Relaxed structures from a DFT study of an adatom of Bi on free-standing monolayer 2H-MoSe2

They can include metastable forms and reference structures, such as a clean host or a free molecule. Learned potentials proposed many of the starting structures, and made any amorphous part.

A slab (BiMo36Se72, charge +2, net moment 1 μB), relaxed in r2SCAN+rVV10:
109
Lattice="19.822 0 0 -9.911 17.1663 0 0 0 19" pbc="T T F"
Se -0.004 1.91 6.85
Se 3.315 1.913 6.79
Se 6.612 1.911 6.771
Se 9.915 1.91 6.757
Se 13.217 1.912 6.766
Se 16.517 1.917 6.789
Se -1.661 4.755 6.798
Se 1.658 4.762 6.793
Se 4.962 4.769 6.771
Se 8.265 4.771 6.756
Se 11.566 4.771 6.757
Se 14.867 4.769 6.775
Se -3.306 7.626 6.772
Se -0.002 7.614 6.78
Se 3.307 7.628 6.766
Se 6.612 7.631 6.757
Se 9.915 7.63 6.757
Se 13.215 7.629 6.763
Se -4.959 10.49 6.772
Se -1.656 10.487 6.768
Se 1.651 10.487 6.763
Se 4.96 10.492 6.761
Se 8.265 10.489 6.766
Se 11.564 10.49 6.775
Se -6.623 13.35 6.798
Se 9.919 13.345 6.789
Se -3.318 13.356 6.78
Se -0.003 13.352 6.763
Se 3.31 13.354 6.762
Se 6.619 13.354 6.776
Se -4.958 16.22 6.794
Se -1.651 16.215 6.766
Se 1.656 16.215 6.761
Se 4.964 16.221 6.776
Se 8.268 16.217 6.801
Se -8.258 16.206 6.85
Mo 6.619 0.006 8.437
Mo 9.915 0.004 8.42
Mo 13.213 0.005 8.426
Mo 4.977 2.873 8.444
Mo 8.269 2.867 8.421
Mo 11.562 2.865 8.419
Mo 14.853 2.865 8.442
Mo 3.315 5.729 8.436
Mo 6.618 5.727 8.421
Mo 9.914 5.723 8.416
Mo 13.21 5.724 8.425
Mo 16.51 5.729 8.443
Mo -1.655 8.58 8.43
Mo 1.655 8.581 8.426
Mo 4.962 8.584 8.42
Mo 8.263 8.579 8.419
Mo 11.563 8.577 8.425
Mo 14.863 8.58 8.428
Mo -3.307 11.442 8.431
Mo 0 11.443 8.421
Mo 3.306 11.444 8.419
Mo 6.611 11.439 8.426
Mo 9.908 11.429 8.442
Mo 13.216 11.433 8.443
Mo -1.652 14.308 8.426
Mo 1.654 14.307 8.419
Mo 4.959 14.307 8.429
Mo 3.336 0.035 8.471
Mo 16.517 0.011 8.451
Mo 1.699 2.871 8.471
Mo 18.124 2.87 8.481
Mo 0 5.71 8.451
Mo -4.966 14.311 8.452
Mo 8.269 14.297 8.451
Mo 11.547 14.26 8.481
Mo 9.889 17.153 8.481
Se 3.355 1.936 10.128
Se 6.639 1.918 10.092
Se 9.917 1.911 10.079
Se 13.193 1.908 10.088
Se 16.468 1.913 10.12
Se 0.024 1.956 10.109
Se -1.675 4.8 10.113
Se 1.676 4.8 10.11
Se 4.981 4.79 10.092
Se 8.27 4.774 10.079
Se 11.558 4.77 10.08
Se 14.847 4.779 10.095
Se -3.31 7.641 10.093
Se 0.002 7.637 10.091
Se 3.314 7.644 10.086
Se 6.613 7.632 10.079
Se 9.911 7.623 10.08
Se 13.211 7.626 10.086
Se -4.948 10.478 10.093
Se -1.648 10.492 10.085
Se 1.654 10.493 10.079
Se 4.954 10.489 10.08
Se 8.25 10.47 10.088
Se 11.563 10.468 10.096
Se -6.591 13.315 10.114
Se -3.296 13.348 10.092
Se 3.301 13.349 10.079
Se 6.598 13.337 10.091
Se 9.891 13.305 10.121
Se 0.004 13.351 10.079
Se -8.204 16.207 10.11
Se -4.916 16.217 10.111
Se -1.634 16.214 10.086
Se 1.65 16.212 10.08
Se 4.938 16.211 10.091
Se 8.22 16.189 10.119
Bi 0.658 0.38 12.244

A slab (BiMo36Se72, charge +2, net moment 3 μB), relaxed in r2SCAN+rVV10:
109
Lattice="19.822 0 0 -9.911 17.1663 0 0 0 19" pbc="T T F"
Se -0.004 1.912 6.523
Se 3.311 1.91 6.521
Se 6.607 1.907 6.517
Se 9.913 1.91 6.51
Se 13.216 1.906 6.509
Se 16.516 1.908 6.521
Se -1.652 4.766 6.514
Se 1.649 4.762 6.52
Se 4.959 4.769 6.515
Se 8.262 4.766 6.509
Se 11.561 4.768 6.508
Se 14.867 4.77 6.511
Se -3.307 7.628 6.511
Se 0.001 7.628 6.512
Se 3.306 7.625 6.51
Se 6.606 7.629 6.509
Se 9.913 7.631 6.509
Se 13.216 7.627 6.511
Se -4.956 10.491 6.515
Se -1.653 10.489 6.512
Se 1.649 10.49 6.509
Se 4.959 10.493 6.509
Se 8.263 10.487 6.515
Se 11.562 10.489 6.52
Se -6.606 13.343 6.524
Se 9.912 13.346 6.52
Se -3.311 13.353 6.519
Se -0.001 13.355 6.511
Se 3.307 13.351 6.51
Se 6.611 13.354 6.521
Se -4.948 16.217 6.522
Se -1.65 16.212 6.515
Se 1.65 16.213 6.509
Se 4.956 16.217 6.514
Se 8.255 16.214 6.521
Se -8.261 16.212 6.565
Mo 3.34 0.02 8.191
Mo 6.617 0.002 8.181
Mo 9.913 0.004 8.171
Mo 13.211 -0.001 8.171
Mo 19.784 0.022 8.192
Mo -1.656 2.866 8.183
Mo 1.656 2.855 8.185
Mo 4.96 2.867 8.181
Mo 8.26 2.86 8.172
Mo 11.567 2.861 8.169
Mo 14.861 2.865 8.174
Mo -3.302 5.722 8.172
Mo -0.004 5.722 8.175
Mo 3.304 5.72 8.174
Mo 6.614 5.723 8.171
Mo 9.911 5.725 8.169
Mo 13.212 5.718 8.17
Mo -4.956 8.583 8.172
Mo -1.655 8.579 8.171
Mo 1.656 8.582 8.169
Mo 4.955 8.585 8.169
Mo 8.259 8.577 8.171
Mo 11.565 8.578 8.173
Mo -3.303 11.443 8.175
Mo -0.001 11.447 8.169
Mo 3.303 11.441 8.169
Mo 6.611 11.44 8.173
Mo 9.907 11.442 8.182
Mo 13.217 11.434 8.183
Mo -4.959 14.31 8.185
Mo -1.653 14.303 8.174
Mo 1.655 14.305 8.169
Mo 4.952 14.311 8.174
Mo 8.264 14.306 8.184
Mo 11.563 14.262 8.192
Mo 6.604 17.164 8.182
Se -0.01 1.927 9.848
Se 3.318 1.924 9.849
Se 6.617 1.913 9.838
Se 9.916 1.911 9.83
Se 13.212 1.906 9.832
Se 16.505 1.913 9.837
Se -1.656 4.777 9.838
Se 1.65 4.773 9.835
Se 4.963 4.78 9.834
Se 8.264 4.769 9.83
Se 11.56 4.768 9.829
Se 14.864 4.773 9.832
Se -3.306 7.629 9.832
Se 0.002 7.633 9.83
Se 3.306 7.63 9.83
Se 6.605 7.629 9.83
Se 9.911 7.627 9.831
Se 13.216 7.623 9.831
Se -4.948 10.482 9.837
Se -1.648 10.487 9.83
Se 1.65 10.49 9.828
Se 4.954 10.491 9.83
Se 8.255 10.478 9.835
Se 11.56 10.477 9.837
Se -6.596 13.331 9.848
Se -3.301 13.348 9.837
Se 3.303 13.348 9.83
Se 6.601 13.348 9.833
Se 9.901 13.333 9.849
Se 0.003 13.352 9.83
Se -8.259 16.212 9.777
Se -4.932 16.216 9.848
Se -1.639 16.211 9.834
Se 1.65 16.212 9.83
Se 4.945 16.214 9.836
Se 8.238 16.21 9.849
Bi -8.245 16.206 12.492

A slab (BiMo36Se72, net moment 1 μB), relaxed in r2SCAN+rVV10:
109
Lattice="19.822 0 0 -9.911 17.1663 0 0 0 19" pbc="T T F"
Se 9.923 13.341 6.55
Se 0.004 1.916 6.562
Se 3.304 1.908 6.574
Se 6.608 1.907 6.571
Se 9.911 1.907 6.571
Se 13.214 1.908 6.57
Se 16.516 1.921 6.553
Se -1.651 4.767 6.577
Se 1.653 4.772 6.572
Se 4.956 4.769 6.571
Se 8.26 4.769 6.571
Se 11.563 4.769 6.57
Se 14.867 4.773 6.571
Se -3.302 7.63 6.575
Se -0.001 7.629 6.575
Se 3.302 7.63 6.573
Se 6.607 7.629 6.57
Se 9.912 7.629 6.57
Se 13.217 7.63 6.573
Se -4.954 10.491 6.575
Se -1.652 10.49 6.577
Se 1.65 10.49 6.574
Se 4.952 10.487 6.57
Se 8.26 10.489 6.569
Se 11.567 10.488 6.57
Se 6.597 13.34 6.553
Se -6.607 13.353 6.576
Se -3.303 13.351 6.576
Se -0.001 13.351 6.575
Se 3.303 13.351 6.574
Se -8.249 16.212 6.563
Se -4.951 16.212 6.572
Se -1.652 16.211 6.574
Se 1.648 16.211 6.571
Se 4.942 16.211 6.558
Se 8.261 16.215 6.585
Mo 0.031 0.02 8.223
Mo 6.608 0.001 8.23
Mo 9.911 0.001 8.229
Mo 16.487 0.028 8.209
Mo 1.649 2.867 8.227
Mo 4.958 2.862 8.228
Mo 8.26 2.861 8.228
Mo 11.562 2.862 8.227
Mo 14.872 2.863 8.225
Mo 18.168 2.851 8.229
Mo -3.305 5.722 8.231
Mo 0.003 5.722 8.232
Mo 3.305 5.722 8.23
Mo 6.608 5.723 8.228
Mo 9.912 5.722 8.227
Mo 13.214 5.722 8.229
Mo -4.955 8.583 8.232
Mo -1.652 8.582 8.233
Mo 1.652 8.583 8.232
Mo 4.956 8.582 8.229
Mo 8.26 8.582 8.226
Mo 11.563 8.583 8.228
Mo -6.608 11.443 8.23
Mo -3.304 11.444 8.233
Mo 0.001 11.444 8.233
Mo 3.304 11.443 8.23
Mo 6.605 11.443 8.224
Mo 9.915 11.447 8.223
Mo -4.954 14.307 8.232
Mo -1.652 14.305 8.233
Mo 1.651 14.307 8.23
Mo 4.963 14.309 8.222
Mo 8.265 14.262 8.201
Mo 11.554 14.307 8.226
Mo -6.603 17.162 8.228
Mo 3.3 17.164 8.226
Se 8.257 16.21 9.827
Se 0.004 1.911 9.892
Se 3.305 1.908 9.883
Se 6.608 1.909 9.886
Se 9.912 1.909 9.886
Se 13.215 1.908 9.882
Se 16.516 1.902 9.89
Se -1.653 4.763 9.887
Se 1.654 4.77 9.889
Se 4.957 4.769 9.886
Se 8.26 4.769 9.885
Se 11.563 4.768 9.885
Se 14.866 4.767 9.886
Se -3.304 7.628 9.89
Se 0 7.628 9.89
Se 3.306 7.63 9.887
Se 6.609 7.63 9.885
Se 9.911 7.63 9.885
Se 13.214 7.629 9.887
Se -4.957 10.491 9.889
Se -1.652 10.49 9.89
Se 1.654 10.491 9.889
Se 4.957 10.49 9.885
Se 8.26 10.491 9.881
Se 11.561 10.491 9.885
Se 6.616 13.349 9.881
Se -6.613 13.353 9.885
Se -3.304 13.352 9.89
Se 0.001 13.352 9.89
Se 3.311 13.355 9.882
Se 9.902 13.352 9.886
Se -8.253 16.214 9.89
Se -4.952 16.213 9.889
Se -1.651 16.214 9.888
Se 1.651 16.214 9.887
Se 4.955 16.219 9.883
Bi 8.336 16.255 12.45

A slab (BiMo36Se72, charge +1, net moment 2 μB), relaxed in r2SCAN+rVV10:
109
Lattice="19.822 0 0 -9.911 17.1663 0 0 0 19" pbc="T T F"
Se -0.008 1.916 6.539
Se 3.312 1.916 6.539
Se 6.612 1.909 6.545
Se 9.913 1.909 6.539
Se 13.213 1.909 6.539
Se 16.514 1.91 6.544
Se -1.656 4.771 6.541
Se 1.652 4.766 6.545
Se 4.96 4.771 6.541
Se 8.262 4.768 6.539
Se 11.563 4.768 6.539
Se 14.864 4.769 6.54
Se -3.305 7.629 6.541
Se -0.001 7.628 6.541
Se 3.304 7.628 6.54
Se 6.609 7.628 6.539
Se 9.913 7.627 6.54
Se 13.214 7.627 6.541
Se -4.955 10.485 6.543
Se -1.653 10.49 6.541
Se 1.651 10.49 6.54
Se 4.957 10.49 6.539
Se 8.259 10.485 6.541
Se 11.564 10.485 6.546
Se -6.603 13.339 6.541
Se 9.908 13.339 6.539
Se -3.306 13.352 6.547
Se -0.001 13.352 6.54
Se 3.304 13.352 6.539
Se 6.61 13.352 6.544
Se -4.943 16.214 6.54
Se -1.648 16.214 6.541
Se 1.652 16.213 6.539
Se 4.951 16.214 6.54
Se 8.248 16.215 6.539
Se -8.259 16.212 6.578
Mo 3.344 0.023 8.202
Mo 6.616 -0.001 8.204
Mo 9.914 0.002 8.199
Mo 13.213 0.002 8.198
Mo 16.51 0 8.202
Mo 19.782 0.022 8.202
Mo -1.656 2.867 8.203
Mo 1.652 2.854 8.203
Mo 4.96 2.868 8.203
Mo 8.264 2.863 8.2
Mo 11.563 2.862 8.198
Mo 14.862 2.863 8.199
Mo -0.003 5.721 8.2
Mo 3.307 5.721 8.199
Mo 6.611 5.722 8.198
Mo 9.912 5.721 8.198
Mo 13.214 5.721 8.199
Mo 16.515 5.722 8.2
Mo -1.653 8.582 8.199
Mo 1.652 8.581 8.198
Mo 4.957 8.582 8.197
Mo 8.261 8.579 8.199
Mo 11.563 8.577 8.201
Mo 14.865 8.579 8.201
Mo -6.603 11.437 8.205
Mo -3.305 11.441 8.202
Mo -0.001 11.444 8.198
Mo 3.305 11.444 8.197
Mo 6.609 11.441 8.199
Mo 9.907 11.436 8.203
Mo -4.961 14.308 8.204
Mo -1.651 14.307 8.201
Mo 1.652 14.306 8.197
Mo 4.954 14.307 8.198
Mo 8.265 14.308 8.202
Mo 11.563 14.258 8.203
Se -8.259 16.212 9.771
Se -0.011 1.923 9.864
Se 3.315 1.923 9.864
Se 6.617 1.913 9.859
Se 9.915 1.909 9.857
Se 13.212 1.908 9.857
Se 16.509 1.912 9.858
Se -1.657 4.776 9.859
Se 1.652 4.77 9.856
Se 4.961 4.776 9.859
Se 8.263 4.77 9.858
Se 11.563 4.768 9.857
Se 14.863 4.769 9.858
Se -3.304 7.628 9.858
Se 0 7.63 9.857
Se 3.304 7.63 9.856
Se 6.608 7.629 9.856
Se 9.911 7.625 9.858
Se 13.215 7.625 9.859
Se -4.951 10.481 9.861
Se -1.65 10.489 9.858
Se 1.653 10.49 9.855
Se 4.955 10.489 9.855
Se 8.254 10.481 9.859
Se 11.562 10.479 9.86
Se -6.599 13.334 9.865
Se 6.605 13.35 9.855
Se 9.902 13.334 9.864
Se -3.302 13.35 9.857
Se 0.002 13.351 9.856
Se 3.303 13.351 9.855
Se -4.936 16.214 9.865
Se -1.641 16.213 9.86
Se 1.652 16.213 9.856
Se 4.946 16.212 9.858
Se 8.239 16.213 9.864
Bi -8.27 16.203 12.461

A slab (BiMo36Se72, charge +1), relaxed in r2SCAN+rVV10:
109
Lattice="19.822 0 0 -9.911 17.1663 0 0 0 19" pbc="T T F"
Se -0.013 1.915 6.732
Se 9.907 1.913 6.738
Se 13.208 1.908 6.729
Se 16.508 1.906 6.73
Se -1.655 4.778 6.73
Se 11.556 4.772 6.737
Se 14.859 4.773 6.727
Se -3.308 7.635 6.729
Se 0.003 7.631 6.738
Se 9.909 7.631 6.749
Se 13.208 7.633 6.737
Se -4.962 10.491 6.738
Se -1.651 10.49 6.732
Se 1.659 10.485 6.74
Se -3.306 13.348 6.733
Se 0.004 13.349 6.731
Se 3.312 13.348 6.741
Se -4.953 16.211 6.734
Se -1.649 16.216 6.733
Se 1.653 16.212 6.732
Se 4.956 16.209 6.738
Se 3.309 1.913 6.798
Se 6.603 1.921 6.758
Se 1.654 4.768 6.755
Se 4.963 4.756 6.775
Se 8.256 4.771 6.755
Se 3.311 7.617 6.758
Se 6.61 7.626 6.759
Se 4.964 10.486 6.753
Se 8.264 10.49 6.759
Se 11.559 10.492 6.756
Se -6.621 13.348 6.758
Se 6.621 13.352 6.758
Se 9.925 13.351 6.775
Se -8.261 16.205 6.798
Se 8.26 16.211 6.755
Mo -0.024 0.04 8.413
Mo 9.914 0.002 8.391
Mo 13.213 0.002 8.391
Mo 16.51 0.003 8.4
Mo 1.605 2.862 8.413
Mo 4.984 2.863 8.449
Mo 8.267 2.861 8.412
Mo 11.563 2.863 8.393
Mo 14.858 2.865 8.386
Mo 18.152 2.871 8.389
Mo -0.007 5.727 8.399
Mo 3.306 5.711 8.423
Mo 6.613 5.724 8.424
Mo 9.913 5.723 8.406
Mo 13.212 5.724 8.391
Mo 16.51 5.727 8.385
Mo -1.654 8.584 8.39
Mo 1.651 8.58 8.402
Mo 4.959 8.58 8.415
Mo 8.262 8.581 8.414
Mo 11.563 8.581 8.406
Mo 14.865 8.582 8.393
Mo -6.603 11.438 8.412
Mo -3.304 11.441 8.391
Mo 0.001 11.443 8.391
Mo 3.306 11.443 8.402
Mo 6.611 11.443 8.415
Mo 9.912 11.438 8.424
Mo -4.952 14.303 8.397
Mo -1.65 14.304 8.387
Mo 1.654 14.305 8.391
Mo 4.958 14.307 8.403
Mo 8.27 14.309 8.424
Mo 11.575 14.279 8.45
Mo -6.573 17.147 8.418
Mo -3.3 17.164 8.397
Se 13.213 1.909 10.048
Se 16.5 1.918 10.049
Se -1.67 4.779 10.049
Se 14.863 4.771 10.045
Se -3.306 7.629 10.048
Se -1.65 10.49 10.048
Se -3.293 13.345 10.049
Se 0.001 13.351 10.046
Se -1.641 16.207 10.049
Se 1.653 16.212 10.049
Se -0.045 1.934 10.067
Se 3.271 1.91 10.083
Se 6.64 1.894 10.079
Se 9.926 1.902 10.057
Se 1.629 4.776 10.069
Se 4.968 4.785 10.089
Se 8.273 4.768 10.073
Se 11.57 4.766 10.055
Se -0.009 7.635 10.056
Se 3.299 7.631 10.07
Se 6.612 7.636 10.076
Se 9.917 7.626 10.068
Se 13.22 7.624 10.055
Se -4.944 10.48 10.057
Se 1.649 10.492 10.055
Se 4.952 10.492 10.068
Se 8.256 10.483 10.076
Se 11.57 10.478 10.073
Se -6.579 13.329 10.079
Se 9.903 13.332 10.089
Se 3.301 13.353 10.055
Se 6.603 13.354 10.07
Se -8.278 16.24 10.083
Se -4.924 16.194 10.057
Se 4.946 16.217 10.056
Se 8.242 16.228 10.069
Bi 2.461 0.487 12.273

A slab (BiMo36Se72, charge +1, net moment 2 μB), relaxed in HSE06:
109
Lattice="19.6876 0 0 -9.8438 17.05 0 0 0 19" pbc="T T F"
Se -0.007 1.9 6.541
Se 3.288 1.9 6.541
Se 6.565 1.896 6.54
Se 9.845 1.896 6.531
Se 13.124 1.896 6.531
Se 16.404 1.896 6.54
Se -1.643 4.737 6.535
Se 1.641 4.731 6.541
Se 4.925 4.737 6.535
Se 8.205 4.736 6.531
Se 11.485 4.736 6.53
Se 14.764 4.736 6.531
Se -3.282 7.577 6.532
Se 0 7.576 6.532
Se 3.282 7.576 6.532
Se 6.563 7.577 6.531
Se 9.845 7.576 6.531
Se 13.124 7.576 6.531
Se -4.922 10.416 6.535
Se -1.642 10.42 6.532
Se 1.641 10.419 6.531
Se 4.924 10.42 6.532
Se 8.204 10.416 6.535
Se 11.485 10.417 6.54
Se -6.561 13.252 6.541
Se -3.285 13.263 6.541
Se -0.001 13.262 6.532
Se 3.282 13.262 6.532
Se 6.567 13.263 6.541
Se 9.843 13.252 6.541
Se -4.914 16.106 6.541
Se -1.638 16.104 6.535
Se 1.641 16.104 6.531
Se 4.919 16.104 6.535
Se 8.195 16.106 6.541
Se -8.203 16.103 6.584
Mo 3.319 0.022 8.202
Mo 6.571 0 8.193
Mo 9.846 0.002 8.184
Mo 13.123 0.002 8.183
Mo 16.398 0 8.193
Mo 19.65 0.021 8.201
Mo -1.645 2.849 8.193
Mo 1.641 2.836 8.196
Mo 4.926 2.849 8.193
Mo 8.208 2.844 8.185
Mo 11.484 2.842 8.182
Mo 14.761 2.844 8.185
Mo -0.003 5.683 8.187
Mo 3.284 5.683 8.187
Mo 6.566 5.684 8.184
Mo 9.845 5.683 8.182
Mo 13.124 5.683 8.182
Mo 16.403 5.684 8.184
Mo -1.641 8.524 8.183
Mo 1.641 8.524 8.182
Mo 4.923 8.524 8.183
Mo 8.204 8.522 8.184
Mo 11.485 8.52 8.185
Mo 14.765 8.522 8.184
Mo -6.558 11.359 8.193
Mo -3.283 11.364 8.187
Mo -0.001 11.367 8.182
Mo 3.282 11.367 8.182
Mo 6.564 11.364 8.186
Mo 9.84 11.359 8.193
Mo -4.926 14.211 8.195
Mo -1.639 14.21 8.186
Mo 1.641 14.209 8.182
Mo 4.92 14.211 8.186
Mo 8.208 14.211 8.195
Mo 11.484 14.165 8.202
Se 6.574 1.901 9.84
Se 9.848 1.896 9.835
Se 13.121 1.896 9.835
Se 16.395 1.901 9.839
Se -1.647 4.747 9.839
Se 1.641 4.742 9.838
Se 4.928 4.747 9.839
Se 8.207 4.739 9.835
Se 11.484 4.736 9.833
Se 14.762 4.738 9.835
Se -3.281 7.577 9.834
Se 0 7.58 9.834
Se 3.282 7.58 9.834
Se 6.563 7.578 9.834
Se 9.844 7.573 9.835
Se 13.125 7.573 9.835
Se -4.916 10.408 9.839
Se -1.638 10.418 9.834
Se 1.641 10.419 9.832
Se 4.92 10.418 9.834
Se 8.197 10.409 9.839
Se 11.484 10.406 9.84
Se -6.551 13.24 9.85
Se 9.832 13.24 9.85
Se -3.276 13.258 9.837
Se 0.002 13.26 9.834
Se 3.279 13.26 9.834
Se 6.557 13.258 9.837
Se -8.203 16.103 9.773
Se -1.628 16.103 9.839
Se 1.641 16.103 9.834
Se 4.909 16.103 9.839
Se 8.179 16.103 9.85
Se -0.012 1.915 9.85
Se 3.294 1.915 9.85
Se -4.897 16.103 9.85
Bi -8.213 16.097 12.47

A slab (BiMo36Se72, charge +2, net moment 1 μB), relaxed in HSE06:
109
Lattice="19.6876 0 0 -9.8438 17.05 0 0 0 19" pbc="T T F"
Se -0.003 1.897 6.521
Se 3.288 1.893 6.521
Se 6.56 1.893 6.513
Se 9.844 1.897 6.502
Se 13.127 1.893 6.501
Se 16.405 1.893 6.514
Se -1.64 4.733 6.506
Se 1.639 4.727 6.515
Se 4.924 4.736 6.51
Se 8.205 4.734 6.502
Se 11.482 4.735 6.499
Se 14.766 4.737 6.502
Se -3.284 7.576 6.501
Se 0.001 7.576 6.504
Se 3.284 7.573 6.503
Se 6.562 7.577 6.502
Se 9.845 7.579 6.502
Se 13.126 7.576 6.502
Se -4.923 10.421 6.507
Se -1.642 10.419 6.503
Se 1.639 10.418 6.501
Se 4.926 10.422 6.503
Se 8.208 10.417 6.509
Se 11.483 10.419 6.515
Se -6.563 13.255 6.523
Se -3.29 13.264 6.513
Se -0.001 13.265 6.502
Se 3.285 13.26 6.503
Se 6.568 13.264 6.516
Se 9.847 13.259 6.521
Se -4.918 16.108 6.521
Se -1.64 16.103 6.509
Se 1.639 16.103 6.501
Se 4.923 16.106 6.507
Se 8.202 16.104 6.519
Se -8.205 16.102 6.568
Mo 3.314 0.018 8.188
Mo 6.572 0.001 8.17
Mo 9.847 0.004 8.156
Mo 13.122 -0.001 8.156
Mo 19.651 0.021 8.186
Mo -1.646 2.848 8.169
Mo 1.645 2.836 8.176
Mo 4.926 2.848 8.17
Mo 8.204 2.841 8.159
Mo 11.488 2.842 8.153
Mo 14.76 2.846 8.158
Mo -3.279 5.683 8.156
Mo -0.004 5.684 8.16
Mo 3.281 5.682 8.161
Mo 6.569 5.684 8.157
Mo 9.845 5.686 8.154
Mo 13.122 5.68 8.153
Mo -4.922 8.526 8.156
Mo -1.644 8.521 8.154
Mo 1.645 8.523 8.154
Mo 4.921 8.527 8.155
Mo 8.202 8.52 8.157
Mo 11.486 8.52 8.159
Mo -3.281 11.365 8.16
Mo 0 11.37 8.153
Mo 3.28 11.364 8.154
Mo 6.567 11.362 8.161
Mo 9.84 11.364 8.171
Mo 13.128 11.357 8.17
Mo -4.924 14.213 8.175
Mo -1.642 14.206 8.16
Mo 1.644 14.208 8.154
Mo 4.919 14.214 8.16
Mo 8.208 14.21 8.176
Mo 11.486 14.168 8.189
Mo 6.558 17.047 8.169
Se -0.012 1.918 9.831
Se 3.296 1.915 9.833
Se 6.573 1.9 9.819
Se 9.849 1.898 9.808
Se 13.122 1.894 9.809
Se 16.392 1.901 9.815
Se -1.645 4.746 9.816
Se 1.639 4.743 9.816
Se 4.929 4.749 9.814
Se 8.209 4.737 9.809
Se 11.482 4.735 9.806
Se 14.763 4.741 9.808
Se -3.283 7.577 9.808
Se 0.001 7.583 9.807
Se 3.283 7.579 9.809
Se 6.56 7.577 9.809
Se 9.844 7.575 9.81
Se 13.128 7.571 9.808
Se -4.913 10.41 9.816
Se -1.636 10.416 9.807
Se 1.639 10.418 9.805
Se 4.92 10.419 9.809
Se 8.198 10.406 9.815
Se 11.483 10.404 9.818
Se -6.547 13.237 9.831
Se 9.832 13.241 9.834
Se -3.275 13.256 9.816
Se 0.004 13.261 9.808
Se 3.28 13.257 9.808
Se 6.554 13.257 9.814
Se -8.206 16.103 9.776
Se -4.894 16.104 9.831
Se -1.626 16.1 9.813
Se 1.639 16.101 9.808
Se 4.909 16.104 9.815
Se 8.179 16.101 9.833
Bi -8.218 16.108 12.501

A slab (BiMo36Se72, charge -1), relaxed in r2SCAN+rVV10:
109
Lattice="19.822 0 0 -9.911 17.1663 0 0 0 19" pbc="T T F"
Se 0.002 1.925 6.574
Se 3.301 1.906 6.604
Se 6.608 1.905 6.608
Se 9.912 1.905 6.608
Se 13.218 1.905 6.603
Se 16.517 1.926 6.573
Se -1.651 4.77 6.612
Se 1.651 4.774 6.608
Se 4.954 4.77 6.608
Se 8.26 4.768 6.61
Se 11.566 4.77 6.608
Se 14.869 4.775 6.607
Se -3.3 7.633 6.618
Se -0.001 7.632 6.618
Se 3.301 7.632 6.616
Se 6.606 7.631 6.609
Se 9.913 7.631 6.608
Se 13.219 7.632 6.615
Se -4.951 10.491 6.618
Se -1.651 10.49 6.623
Se 1.649 10.491 6.619
Se 4.95 10.489 6.608
Se 8.26 10.494 6.605
Se 11.57 10.489 6.608
Se -3.301 13.348 6.617
Se -0.001 13.347 6.618
Se 6.593 13.341 6.574
Se 9.926 13.341 6.574
Se -6.605 13.351 6.612
Se 3.303 13.351 6.613
Se -8.242 16.204 6.573
Se -4.95 16.208 6.606
Se -1.651 16.208 6.614
Se 1.648 16.207 6.606
Se 4.94 16.204 6.574
Se 8.259 16.213 6.599
Mo 0.041 0.023 8.219
Mo 16.478 0.024 8.218
Mo 8.259 14.258 8.219
Mo 6.607 -0.001 8.267
Mo 9.913 -0.001 8.266
Mo 18.17 2.844 8.253
Mo 1.642 2.861 8.255
Mo 4.956 2.861 8.261
Mo 8.26 2.859 8.265
Mo 11.564 2.86 8.261
Mo 14.878 2.862 8.253
Mo -3.304 5.723 8.269
Mo 0.002 5.723 8.269
Mo 3.303 5.721 8.268
Mo 6.607 5.723 8.265
Mo 9.913 5.723 8.265
Mo 13.217 5.722 8.267
Mo -4.952 8.584 8.275
Mo -1.651 8.583 8.278
Mo 1.65 8.584 8.276
Mo 4.957 8.584 8.268
Mo 8.26 8.583 8.262
Mo 11.563 8.584 8.267
Mo -6.606 11.443 8.269
Mo -3.303 11.444 8.278
Mo 0.001 11.444 8.279
Mo 3.304 11.442 8.27
Mo 6.602 11.453 8.256
Mo 9.918 11.453 8.254
Mo -4.953 14.306 8.268
Mo -1.651 14.302 8.275
Mo 1.65 14.306 8.269
Mo 4.972 14.313 8.254
Mo 11.549 14.314 8.252
Mo -6.611 17.157 8.254
Mo 3.308 17.156 8.253
Se -0.003 1.885 9.918
Se 3.297 1.902 9.912
Se 6.605 1.907 9.921
Se 9.915 1.907 9.921
Se 13.223 1.902 9.912
Se 16.521 1.885 9.917
Se -1.651 4.751 9.918
Se 1.65 4.76 9.923
Se 4.955 4.765 9.922
Se 8.26 4.768 9.921
Se 11.565 4.765 9.921
Se 14.87 4.76 9.922
Se -3.303 7.625 9.933
Se 0.001 7.625 9.933
Se 3.306 7.628 9.926
Se 6.61 7.631 9.922
Se 9.91 7.632 9.922
Se 13.214 7.628 9.926
Se -4.958 10.492 9.933
Se -1.651 10.49 9.936
Se 1.656 10.492 9.933
Se 4.962 10.496 9.924
Se 8.26 10.5 9.914
Se 11.558 10.496 9.922
Se -6.621 13.361 9.917
Se -3.306 13.354 9.932
Se 0.004 13.354 9.933
Se 3.319 13.36 9.919
Se 6.627 13.366 9.92
Se 9.894 13.365 9.917
Se -8.279 16.221 9.918
Se -4.963 16.215 9.922
Se -1.651 16.215 9.925
Se 1.66 16.215 9.922
Se 4.977 16.221 9.916
Se 8.259 16.212 9.878
Bi 8.253 16.21 12.427
